Relaxed structures: P63mc ZnO(0001)B on Pnma Ca3SiO(110)

8 cells of ZnO(0001)B on 1 of Ca3SiO(110), with [11-20] along [001]; the film is strained by +2.9% and +2.6% in the plane and −2.9% along its normal. The learned potential PET-MAD placed the film on the substrate, for up to three pairs of terminations. DFT then relaxed up to 6 Å on each side of the interface, with the rest of the substrate held and the rest of the film rigid, and the same atoms of each slab alone.

The strained slab of P63mc ZnO(0001)B alone (72 O and 72 Zn atoms), relaxed in r2SCAN+rVV10:
144
Lattice="6.652 0 0 0 11.4833 0 0 0 35.84" pbc="T T F"
O 1.501 2.756 7.013
O 3.192 5.679 7.015
O 6.462 5.678 7.015
O 4.827 8.497 7.013
O 3.136 11.42 7.015
O 6.519 11.42 7.014
Zn 1.501 0.873 7.439
Zn 4.827 6.614 7.439
Zn 4.827 0.574 7.506
Zn 0.102 3.896 7.508
Zn 2.9 3.896 7.507
Zn 1.501 6.315 7.506
Zn 3.428 9.637 7.508
Zn 6.226 9.638 7.507
O 4.828 0.886 9.45
O 3.177 3.736 9.45
O 1.502 6.628 9.45
O 6.503 9.477 9.45
O 1.502 0.872 9.492
O 6.478 3.736 9.45
O 4.827 6.613 9.493
O 3.152 9.477 9.45
Zn 1.502 2.762 10.012
Zn 4.827 2.788 10.013
Zn 3.187 5.673 10.012
Zn 6.468 5.673 10.012
Zn 1.501 8.53 10.013
Zn 4.827 8.504 10.012
Zn 3.142 11.415 10.012
Zn 6.513 11.414 10.012
O 1.502 2.789 11.991
O 4.827 2.789 11.991
O 3.164 5.66 11.991
O 6.49 5.66 11.991
O 1.502 8.531 11.991
O 4.827 8.531 11.991
O 3.164 11.402 11.991
O 6.49 11.402 11.991
Zn 1.502 0.872 12.524
Zn 4.828 0.872 12.524
Zn 3.165 3.742 12.524
Zn 6.491 3.742 12.524
Zn 1.502 6.613 12.524
Zn 4.828 6.613 12.524
Zn 3.165 9.484 12.524
Zn 6.491 9.484 12.524
O 1.501 0.869 14.515
O 4.827 0.869 14.515
O 3.164 3.74 14.515
O 6.49 3.74 14.515
O 1.501 6.61 14.515
O 4.827 6.61 14.515
O 3.164 9.481 14.515
O 6.49 9.481 14.515
Zn 1.501 2.786 15.05
Zn 4.827 2.786 15.05
Zn 3.164 5.657 15.05
Zn 6.49 5.657 15.05
Zn 1.501 8.528 15.05
Zn 4.827 8.528 15.05
Zn 3.164 11.399 15.05
Zn 6.49 11.399 15.05
O 1.502 2.789 17.04
O 4.827 2.789 17.04
O 3.164 5.66 17.04
O 6.49 5.66 17.04
O 1.502 8.531 17.04
O 4.827 8.531 17.04
O 3.164 11.402 17.04
O 6.49 11.402 17.04
Zn 1.502 0.872 17.574
Zn 4.828 0.872 17.574
Zn 3.165 3.742 17.574
Zn 6.491 3.742 17.574
Zn 1.502 6.613 17.574
Zn 4.828 6.613 17.574
Zn 3.165 9.484 17.574
Zn 6.491 9.484 17.574
O 1.501 0.869 19.565
O 4.827 0.869 19.565
O 3.164 3.74 19.565
O 6.49 3.74 19.565
O 1.501 6.61 19.565
O 4.827 6.61 19.565
O 3.164 9.481 19.565
O 6.49 9.481 19.565
Zn 1.501 2.786 20.099
Zn 4.827 2.786 20.099
Zn 3.164 5.657 20.099
Zn 6.49 5.657 20.099
Zn 1.501 8.528 20.099
Zn 4.827 8.528 20.099
Zn 3.164 11.399 20.099
Zn 6.49 11.399 20.099
O 1.502 2.789 22.09
O 4.827 2.789 22.09
O 3.164 5.66 22.09
O 6.49 5.66 22.09
O 1.502 8.531 22.09
O 4.827 8.531 22.09
O 3.164 11.402 22.09
O 6.49 11.402 22.09
Zn 1.502 0.872 22.623
Zn 4.828 0.872 22.623
Zn 3.165 3.742 22.623
Zn 6.491 3.742 22.623
Zn 1.502 6.613 22.623
Zn 4.828 6.613 22.623
Zn 3.165 9.484 22.623
Zn 6.491 9.484 22.623
O 1.541 0.851 24.61
O 4.788 0.851 24.612
O 3.164 3.745 24.579
O 6.492 3.791 24.611
O 1.462 6.593 24.612
O 4.867 6.593 24.61
O 3.166 9.533 24.611
O 6.49 9.486 24.579
Zn 1.473 2.773 25.077
Zn 4.856 2.775 25.077
Zn 3.165 5.694 25.078
Zn 1.53 8.516 25.077
Zn 4.799 8.515 25.077
Zn 6.491 11.436 25.078
Zn 6.489 5.661 25.397
Zn 3.163 11.402 25.397
O 1.552 2.826 27.037
O 4.783 2.828 27.037
O 3.166 5.609 27.037
O 1.457 8.57 27.037
O 4.878 8.568 27.037
O 6.492 11.351 27.037
Zn 3.166 3.748 27.229
Zn 6.492 9.489 27.229
O 6.492 5.669 27.443
O 3.166 11.41 27.443
Zn 1.322 0.985 27.845
Zn 5.012 0.985 27.836
Zn 6.495 3.55 27.843
Zn 1.686 6.726 27.836
Zn 4.648 6.727 27.845
Zn 3.169 9.292 27.843
O 6.492 1.841 28.837
O 3.166 7.582 28.837
